Relaxed structures from a DFT study of interstitial W at the Lomer edge dislocation in Si (Fd-3m)

They can include metastable forms and reference structures, such as a clean host or a free molecule. Learned potentials proposed many of the starting structures, and made any amorphous part.

The defect in the dipole's cell (Si560W, charge +1, net moment 1 μB), relaxed in r2SCAN:
561
Lattice="19.118 -19.3038 -1.9265 19.1181 19.3038 1.9234 0 0 15.3992" pbc="T T T"
Si 19.195 -17.248 0
Si 21.213 -15.865 -0.001
Si 17.384 -15.841 0.001
Si 15.892 -11.68 0.002
Si 19.627 -11.739 0
Si 23.468 -11.733 -0.001
Si 12.125 -11.536 0.031
Si 25.449 -10.369 -0.001
Si 14.057 -10.282 0.007
Si 17.783 -10.318 0
Si 21.551 -10.345 -0.001
Si 8.273 -6.467 0.002
Si 12.113 -6.469 0
Si 15.824 -6.308 0
Si 19.528 -6.195 -0.001
Si 23.395 -6.167 -0.001
Si 27.349 -6.036 -0.001
Si 31.275 -6.035 -0.001
Si 10.194 -5.234 0
Si 6.49 -5.018 0.001
Si 13.897 -5.021 0
Si 17.577 -4.815 -0.001
Si 21.393 -4.808 -0.001
Si 25.288 -4.74 -0.001
Si 33.337 -4.741 -0.001
Si 29.311 -4.574 -0.001
Si 9.004 -1.241 0
Si 11.386 -1.242 0.001
Si 5.412 -0.762 0.001
Si 14.977 -0.763 0
Si 1.542 -0.707 0.001
Si 18.849 -0.709 0
Si 22.722 -0.667 0
Si 35.909 -0.666 -0.002
Si 31.983 -0.555 -0.002
Si 26.648 -0.538 -0.001
Si 18.849 -18.592 1.925
Si 17.577 -14.485 1.925
Si 21.394 -14.495 1.924
Si 19.53 -13.106 1.924
Si 23.395 -13.135 1.924
Si 15.824 -12.992 1.926
Si 10.191 -9.009 1.926
Si 14.051 -9 1.931
Si 17.782 -8.983 1.925
Si 21.551 -8.955 1.924
Si 25.448 -8.934 1.924
Si 29.312 -8.927 1.924
Si 8.263 -7.74 1.927
Si 12.124 -7.744 1.924
Si 15.897 -7.617 1.927
Si 19.627 -7.561 1.924
Si 23.469 -7.569 1.924
Si 27.375 -7.483 1.924
Si 10.194 -3.989 1.925
Si 6.584 -3.717 1.925
Si 13.805 -3.719 1.925
Si 17.387 -3.459 1.924
Si 21.213 -3.437 1.923
Si 25.161 -3.342 1.923
Si 33.465 -3.344 1.924
Si 29.313 -3.111 1.922
Si 8.506 -2.473 1.925
Si 11.883 -2.475 1.926
Si 4.986 -2.095 1.926
Si 15.401 -2.096 1.924
Si 19.197 -2.053 1.925
Si 23.055 -2.023 1.924
Si 35.569 -2.018 1.923
Si 27.058 -1.894 1.92
Si 31.569 -1.898 1.924
Si 7.939 1.897 1.925
Si 12.45 1.897 1.925
Si 3.937 2.023 1.926
Si 16.454 2.022 1.925
Si 20.316 2.055 1.925
Si 24.119 2.079 1.933
Si 34.513 2.099 1.924
Si 30.984 2.472 1.92
Si 10.195 3.112 1.925
Si 6.043 3.345 1.925
Si 14.346 3.344 1.925
Si 18.296 3.438 1.925
Si 22.134 3.454 1.932
Si 32.91 3.721 1.934
Si 29.333 4.04 1.914
Si 8.258 7.484 1.925
Si 12.131 7.484 1.925
Si 16.038 7.571 1.925
Si 19.88 7.564 1.926
Si 27.376 7.736 1.931
Si 10.194 8.927 1.925
Si 14.057 8.936 1.925
Si 17.955 8.958 1.925
Si 21.713 9 1.93
Si 25.461 9.018 1.923
Si 29.301 9.015 1.922
Si 23.681 12.999 1.924
Si 16.112 13.137 1.925
Si 19.975 13.114 1.925
Si 18.11 14.501 1.925
Si 21.927 14.492 1.924
Si 27.616 2.413 1.973
Si 25.671 3.749 1.972
Si 23.607 7.65 1.954
Si 19.199 -17.248 3.85
Si 21.216 -15.865 3.849
Si 17.391 -15.841 3.85
Si 19.627 -11.739 3.849
Si 23.468 -11.733 3.849
Si 25.449 -10.369 3.849
Si 14.047 -10.294 3.849
Si 17.782 -10.319 3.85
Si 21.551 -10.345 3.849
Si 12.114 -6.468 3.849
Si 19.529 -6.194 3.849
Si 23.395 -6.166 3.848
Si 27.35 -6.035 3.848
Si 31.275 -6.035 3.848
Si 13.898 -5.02 3.849
Si 21.394 -4.807 3.849
Si 25.288 -4.74 3.848
Si 33.337 -4.741 3.849
Si 29.312 -4.572 3.848
Si 9.004 -1.241 3.85
Si 14.976 -0.764 3.849
Si 18.847 -0.71 3.849
Si 35.906 -0.667 3.848
Si 26.652 -0.551 3.847
Si 31.97 -0.551 3.849
Si 12.842 0.547 3.85
Si 16.784 0.669 3.85
Si 16.037 11.735 3.85
Si 23.613 11.686 3.848
Si 22.118 15.848 3.849
Si 18.292 15.871 3.85
Si 20.308 17.254 3.849
Si 15.892 -11.679 3.85
Si 12.12 -11.555 3.851
Si 10.195 -10.283 3.854
Si 8.273 -6.465 3.852
Si 15.825 -6.307 3.852
Si 10.194 -5.233 3.851
Si 6.49 -5.017 3.85
Si 17.578 -4.814 3.85
Si 11.385 -1.242 3.85
Si 5.411 -0.763 3.851
Si 1.541 -0.708 3.851
Si 22.713 -0.678 3.853
Si 7.546 0.547 3.85
Si 3.604 0.67 3.851
Si 20.656 0.71 3.851
Si 24.52 0.753 3.858
Si 34.099 0.766 3.85
Si 28.144 1.219 3.9
Si 30.519 1.243 3.854
Si 10.194 4.573 3.85
Si 6.169 4.742 3.85
Si 14.219 4.741 3.85
Si 18.112 4.808 3.85
Si 21.929 4.816 3.852
Si 33.013 5.026 3.853
Si 25.612 5.051 3.877
Si 29.283 5.246 3.859
Si 8.232 6.036 3.85
Si 12.156 6.036 3.85
Si 16.11 6.169 3.85
Si 19.976 6.196 3.85
Si 23.673 6.316 3.861
Si 27.383 6.498 3.869
Si 31.222 6.463 3.855
Si 17.956 10.349 3.85
Si 21.719 10.332 3.855
Si 25.459 10.3 3.85
Si 14.058 10.37 3.85
Si 19.874 11.75 3.851
Si 12.13 11.821 3.85
Si 18.849 -18.591 5.774
Si 17.579 -14.485 5.774
Si 21.395 -14.495 5.774
Si 19.531 -13.106 5.774
Si 23.396 -13.135 5.774
Si 15.827 -12.991 5.775
Si 10.196 -9 5.776
Si 14.045 -9.01 5.775
Si 17.781 -8.983 5.774
Si 21.55 -8.955 5.774
Si 25.448 -8.934 5.773
Si 29.312 -8.927 5.773
Si 8.261 -7.74 5.776
Si 12.128 -7.739 5.775
Si 15.891 -7.624 5.775
Si 19.626 -7.562 5.774
Si 23.469 -7.569 5.773
Si 27.375 -7.483 5.773
Si 10.195 -3.988 5.775
Si 6.583 -3.717 5.775
Si 13.804 -3.72 5.775
Si 17.388 -3.458 5.774
Si 21.211 -3.44 5.776
Si 25.16 -3.342 5.772
Si 33.465 -3.343 5.774
Si 29.314 -3.111 5.774
Si 8.506 -2.474 5.775
Si 11.883 -2.474 5.776
Si 4.986 -2.095 5.776
Si 15.401 -2.096 5.774
Si 19.197 -2.052 5.775
Si 23.052 -2.026 5.778
Si 35.568 -2.019 5.774
Si 27.059 -1.897 5.776
Si 31.568 -1.897 5.776
Si 7.939 1.897 5.775
Si 12.449 1.896 5.775
Si 3.938 2.023 5.776
Si 16.45 2.022 5.775
Si 20.305 2.054 5.775
Si 24.099 2.099 5.775
Si 34.523 2.1 5.774
Si 27.617 2.49 5.793
Si 31.001 2.484 5.778
Si 10.194 3.112 5.775
Si 6.044 3.345 5.775
Si 14.343 3.344 5.775
Si 18.29 3.438 5.775
Si 22.114 3.461 5.777
Si 25.692 3.726 5.781
Si 32.926 3.723 5.776
Si 29.31 3.994 5.779
Si 8.257 7.484 5.775
Si 12.131 7.484 5.775
Si 16.037 7.571 5.775
Si 19.878 7.565 5.775
Si 23.606 7.635 5.779
Si 27.378 7.766 5.789
Si 10.194 8.927 5.775
Si 14.056 8.935 5.775
Si 17.954 8.958 5.775
Si 21.717 8.993 5.776
Si 25.45 9.02 5.777
Si 23.681 13 5.773
Si 16.112 13.137 5.775
Si 19.974 13.115 5.776
Si 18.11 14.502 5.775
Si 21.927 14.492 5.773
Si 19.2 -17.248 7.699
Si 21.216 -15.865 7.699
Si 17.391 -15.841 7.699
Si 15.892 -11.678 7.699
Si 19.627 -11.739 7.699
Si 23.468 -11.733 7.698
Si 12.12 -11.555 7.701
Si 25.448 -10.369 7.699
Si 10.195 -10.283 7.697
Si 14.047 -10.294 7.701
Si 17.782 -10.318 7.7
Si 21.551 -10.345 7.699
Si 8.273 -6.465 7.7
Si 12.114 -6.468 7.701
Si 15.825 -6.308 7.697
Si 19.527 -6.197 7.699
Si 23.395 -6.166 7.698
Si 27.35 -6.036 7.698
Si 31.275 -6.035 7.698
Si 10.194 -5.233 7.7
Si 6.49 -5.017 7.701
Si 13.898 -5.02 7.701
Si 17.578 -4.814 7.698
Si 21.391 -4.811 7.699
Si 25.289 -4.739 7.698
Si 33.337 -4.741 7.698
Si 29.312 -4.573 7.699
Si 9.004 -1.241 7.7
Si 11.385 -1.242 7.701
Si 5.411 -0.762 7.701
Si 14.975 -0.764 7.699
Si 1.541 -0.707 7.7
Si 18.846 -0.71 7.7
Si 22.718 -0.668 7.699
Si 35.905 -0.666 7.698
Si 26.658 -0.546 7.698
Si 31.965 -0.544 7.698
Si 7.546 0.547 7.7
Si 12.842 0.547 7.7
Si 3.604 0.67 7.701
Si 16.783 0.669 7.699
Si 20.655 0.71 7.699
Si 24.526 0.766 7.7
Si 34.098 0.767 7.698
Si 28.122 1.235 7.698
Si 30.504 1.242 7.698
Si 10.194 4.573 7.7
Si 6.17 4.742 7.7
Si 14.218 4.741 7.7
Si 18.11 4.809 7.7
Si 21.925 4.819 7.699
Si 25.602 5.031 7.7
Si 33.016 5.028 7.698
Si 29.311 5.247 7.698
Si 8.232 6.036 7.7
Si 12.156 6.036 7.7
Si 16.109 6.169 7.7
Si 19.974 6.198 7.7
Si 23.674 6.317 7.699
Si 27.388 6.475 7.699
Si 31.233 6.476 7.699
Si 17.955 10.349 7.7
Si 21.719 10.33 7.699
Si 25.452 10.306 7.699
Si 14.057 10.37 7.7
Si 16.036 11.735 7.7
Si 19.874 11.748 7.699
Si 23.608 11.691 7.699
Si 12.13 11.821 7.7
Si 22.118 15.847 7.699
Si 18.291 15.871 7.7
Si 20.308 17.253 7.699
Si 18.849 -18.591 9.624
Si 17.577 -14.485 9.623
Si 21.393 -14.495 9.624
Si 19.53 -13.106 9.623
Si 23.395 -13.135 9.623
Si 15.824 -12.992 9.623
Si 10.191 -9.009 9.626
Si 14.051 -9 9.618
Si 17.782 -8.983 9.625
Si 21.55 -8.955 9.623
Si 25.448 -8.934 9.624
Si 29.312 -8.926 9.623
Si 8.263 -7.74 9.624
Si 12.124 -7.744 9.626
Si 15.897 -7.617 9.623
Si 19.627 -7.562 9.625
Si 23.469 -7.569 9.623
Si 27.375 -7.483 9.623
Si 10.194 -3.989 9.625
Si 6.583 -3.717 9.625
Si 13.805 -3.719 9.625
Si 17.386 -3.46 9.624
Si 21.211 -3.44 9.622
Si 25.16 -3.342 9.624
Si 33.465 -3.343 9.623
Si 29.314 -3.111 9.623
Si 8.506 -2.474 9.625
Si 11.883 -2.475 9.626
Si 4.986 -2.095 9.626
Si 15.401 -2.096 9.625
Si 19.196 -2.054 9.624
Si 23.052 -2.026 9.621
Si 35.569 -2.019 9.622
Si 27.059 -1.897 9.621
Si 31.569 -1.896 9.621
Si 7.939 1.897 9.625
Si 12.448 1.897 9.625
Si 3.938 2.023 9.625
Si 16.45 2.022 9.624
Si 20.306 2.054 9.624
Si 24.1 2.099 9.624
Si 34.523 2.1 9.622
Si 27.617 2.489 9.603
Si 31.002 2.483 9.617
Si 10.194 3.112 9.625
Si 6.044 3.345 9.625
Si 14.343 3.344 9.625
Si 18.289 3.438 9.624
Si 22.114 3.461 9.622
Si 25.692 3.726 9.619
Si 32.927 3.723 9.62
Si 29.31 3.993 9.616
Si 8.257 7.484 9.625
Si 12.131 7.484 9.625
Si 16.037 7.571 9.625
Si 19.878 7.565 9.624
Si 23.607 7.634 9.618
Si 27.378 7.766 9.609
Si 10.194 8.927 9.625
Si 14.056 8.936 9.625
Si 17.954 8.958 9.625
Si 21.717 8.993 9.622
Si 25.45 9.02 9.621
Si 23.681 13 9.625
Si 16.111 13.137 9.625
Si 19.974 13.116 9.623
Si 18.109 14.502 9.624
Si 21.927 14.492 9.625
Si 19.194 -17.248 11.549
Si 21.213 -15.865 11.548
Si 17.384 -15.84 11.548
Si 15.892 -11.68 11.547
Si 19.627 -11.74 11.548
Si 23.468 -11.733 11.548
Si 12.124 -11.537 11.522
Si 25.449 -10.369 11.548
Si 14.056 -10.283 11.543
Si 17.782 -10.319 11.549
Si 21.551 -10.345 11.548
Si 8.273 -6.467 11.55
Si 15.824 -6.308 11.55
Si 19.528 -6.194 11.549
Si 23.395 -6.167 11.548
Si 27.35 -6.035 11.548
Si 31.275 -6.035 11.549
Si 17.577 -4.815 11.55
Si 21.393 -4.806 11.549
Si 25.288 -4.74 11.549
Si 33.337 -4.74 11.548
Si 29.311 -4.572 11.548
Si 9.004 -1.241 11.55
Si 14.976 -0.763 11.55
Si 18.847 -0.71 11.549
Si 22.713 -0.678 11.545
Si 35.906 -0.667 11.547
Si 31.971 -0.552 11.547
Si 12.842 0.547 11.55
Si 16.784 0.669 11.549
Si 20.656 0.709 11.547
Si 24.52 0.754 11.541
Si 34.099 0.766 11.545
Si 28.145 1.218 11.496
Si 30.52 1.242 11.541
Si 10.194 4.573 11.55
Si 6.169 4.742 11.55
Si 18.112 4.808 11.549
Si 21.928 4.816 11.547
Si 33.012 5.026 11.543
Si 25.612 5.051 11.523
Si 29.283 5.246 11.535
Si 8.232 6.036 11.55
Si 12.156 6.036 11.55
Si 16.11 6.169 11.55
Si 19.976 6.196 11.549
Si 23.673 6.316 11.536
Si 27.383 6.497 11.529
Si 31.221 6.462 11.543
Si 17.956 10.349 11.549
Si 21.719 10.333 11.543
Si 25.459 10.3 11.548
Si 14.057 10.371 11.55
Si 16.037 11.735 11.55
Si 23.613 11.686 11.55
Si 19.874 11.75 11.547
Si 22.117 15.848 11.55
Si 18.292 15.87 11.549
Si 20.308 17.254 11.549
Si 12.113 -6.469 11.55
Si 10.194 -5.234 11.55
Si 6.49 -5.018 11.55
Si 13.897 -5.021 11.55
Si 11.385 -1.242 11.55
Si 5.411 -0.762 11.551
Si 1.541 -0.707 11.551
Si 26.653 -0.551 11.551
Si 7.546 0.548 11.55
Si 3.604 0.67 11.55
Si 14.219 4.741 11.55
Si 12.13 11.821 11.55
Si 27.616 2.414 13.421
Si 25.672 3.745 13.426
Si 23.606 7.652 13.442
Si 18.85 -18.591 13.474
Si 17.587 -14.489 13.474
Si 21.397 -14.496 13.474
Si 19.536 -13.106 13.474
Si 23.397 -13.135 13.473
Si 15.841 -12.99 13.474
Si 10.19 -9.009 13.475
Si 14.046 -9.007 13.474
Si 17.78 -8.984 13.474
Si 21.55 -8.955 13.473
Si 25.448 -8.934 13.473
Si 29.312 -8.926 13.473
Si 8.261 -7.74 13.475
Si 12.123 -7.744 13.475
Si 15.892 -7.622 13.475
Si 19.626 -7.562 13.474
Si 23.469 -7.569 13.473
Si 27.375 -7.483 13.473
Si 10.194 -3.989 13.475
Si 6.584 -3.717 13.475
Si 13.805 -3.72 13.475
Si 17.387 -3.458 13.474
Si 21.213 -3.437 13.475
Si 25.161 -3.342 13.474
Si 33.465 -3.344 13.473
Si 29.313 -3.111 13.474
Si 8.506 -2.474 13.475
Si 11.883 -2.475 13.475
Si 4.986 -2.095 13.476
Si 15.401 -2.096 13.474
Si 19.197 -2.053 13.474
Si 23.055 -2.022 13.474
Si 35.569 -2.019 13.473
Si 27.058 -1.895 13.477
Si 31.569 -1.898 13.472
Si 7.939 1.897 13.475
Si 12.45 1.897 13.475
Si 3.936 2.023 13.475
Si 16.454 2.022 13.474
Si 20.315 2.054 13.473
Si 24.117 2.079 13.466
Si 34.513 2.099 13.471
Si 30.984 2.471 13.475
Si 10.194 3.112 13.475
Si 6.043 3.345 13.475
Si 14.346 3.344 13.475
Si 18.296 3.438 13.474
Si 22.132 3.454 13.467
Si 32.91 3.72 13.462
Si 29.335 4.04 13.48
Si 8.257 7.484 13.475
Si 12.131 7.484 13.475
Si 16.037 7.571 13.475
Si 19.88 7.564 13.473
Si 27.375 7.735 13.468
Si 10.194 8.927 13.475
Si 14.057 8.935 13.475
Si 17.955 8.958 13.475
Si 21.711 9.002 13.468
Si 25.462 9.018 13.474
Si 29.301 9.014 13.476
Si 23.681 12.999 13.473
Si 16.112 13.137 13.474
Si 19.975 13.114 13.474
Si 18.111 14.501 13.474
Si 21.927 14.492 13.474
Si 7.546 0.548 15.4
Si 12.843 0.547 15.4
Si 3.604 0.67 15.4
Si 16.786 0.669 15.399
Si 20.659 0.711 15.399
Si 24.532 0.767 15.399
Si 34.102 0.766 15.397
Si 28.18 1.192 15.396
Si 30.536 1.236 15.397
W 27.511 3.834 15.399
Si 10.195 4.573 15.4
Si 6.171 4.742 15.4
Si 14.221 4.741 15.4
Si 18.115 4.806 15.399
Si 21.929 4.8 15.399
Si 25.459 5.046 15.4
Si 33.046 4.999 15.398
Si 29.431 5.351 15.395
Si 8.233 6.036 15.4
Si 12.158 6.036 15.4
Si 16.112 6.169 15.4
Si 19.979 6.196 15.399
Si 23.609 6.387 15.396
Si 27.403 6.473 15.4
Si 31.35 6.544 15.401
Si 17.956 10.349 15.399
Si 21.722 10.329 15.399
Si 25.456 10.3 15.398
Si 14.058 10.37 15.4
Si 16.037 11.735 15.399
Si 19.876 11.747 15.399
Si 23.612 11.687 15.398
Si 12.13 11.821 15.4
Si 22.118 15.847 15.399
Si 18.292 15.871 15.399
Si 20.308 17.254 15.399
